Relaxed crystal structures

Cs2Li2FeO4 (C2/m), relaxed in r2SCAN:
{"group": "C2/m", "cell": {"a": 7.915, "b": 8.735, "c": 8.515, "beta": 100.67}, "sites": [["Cs", "4g", 0, 0.2162, 0], ["Cs", "4i", 0.275, 0, 0.7253], ["Li", "8j", 0.1009, 0.2102, 0.4173], ["Fe", "4i", 0.2943, 0, 0.2963], ["O", "4i", 0.0891, 0, 0.3542], ["O", "4i", 0.3287, 0, 0.098], ["O", "8j", 0.1463, 0.3063, 0.6366]]}

Cs3CuFeO4 (C2/c), relaxed in r2SCAN:
{"group": "C2/c", "cell": {"a": 6.487, "b": 10.875, "c": 10.977, "beta": 105.86}, "sites": [["Cs", "4e", 0, 0.3727, 0.25], ["Cs", "8f", 0.0106, 0.3145, 0.5815], ["Cu", "4a", 0, 0, 0], ["Fe", "4e", 0, 0.0236, 0.25], ["O", "8f", 0.1377, 0.1108, 0.1463], ["O", "8f", 0.8281, 0.9368, 0.1095]]}

Cs3CuFeO4 (C2/c), relaxed in r2SCAN:
{"group": "I2/a", "cell": {"a": 11.038, "b": 10.706, "c": 6.498, "beta": 105.34}, "sites": [["Cs", "4e", 0.25, 0.3476, 0], ["Cs", "8f", 0.5876, 0.3355, 0.0491], ["Cu", "4a", 0, 0, 0], ["Fe", "4e", 0.25, 0.014, 0], ["O", "8f", 0.1048, 0.1029, 0.8534], ["O", "8f", 0.1607, 0.9271, 0.1662]]}

Cs3AgFeO4 (C2/c), relaxed in r2SCAN:
{"group": "I2/a", "cell": {"a": 11.565, "b": 10.79, "c": 6.565, "beta": 106.3}, "sites": [["Cs", "4e", 0.25, 0.347, 0], ["Cs", "8f", 0.5883, 0.3371, 0.0411], ["Ag", "4a", 0, 0, 0], ["Fe", "4e", 0.25, 0.0111, 0], ["O", "8f", 0.1156, 0.1037, 0.8415], ["O", "8f", 0.173, 0.9211, 0.1728]]}

Cs3FeAuO4 (C2/c), relaxed in r2SCAN:
{"group": "I2/a", "cell": {"a": 11.709, "b": 10.911, "c": 6.61, "beta": 108.63}, "sites": [["Cs", "4e", 0.25, 0.345, 0], ["Cs", "8f", 0.5902, 0.3395, 0.0408], ["Au", "4a", 0, 0, 0], ["Fe", "4e", 0.25, 0.0134, 0], ["O", "8f", 0.1218, 0.105, 0.8209], ["O", "8f", 0.166, 0.9225, 0.1564]]}
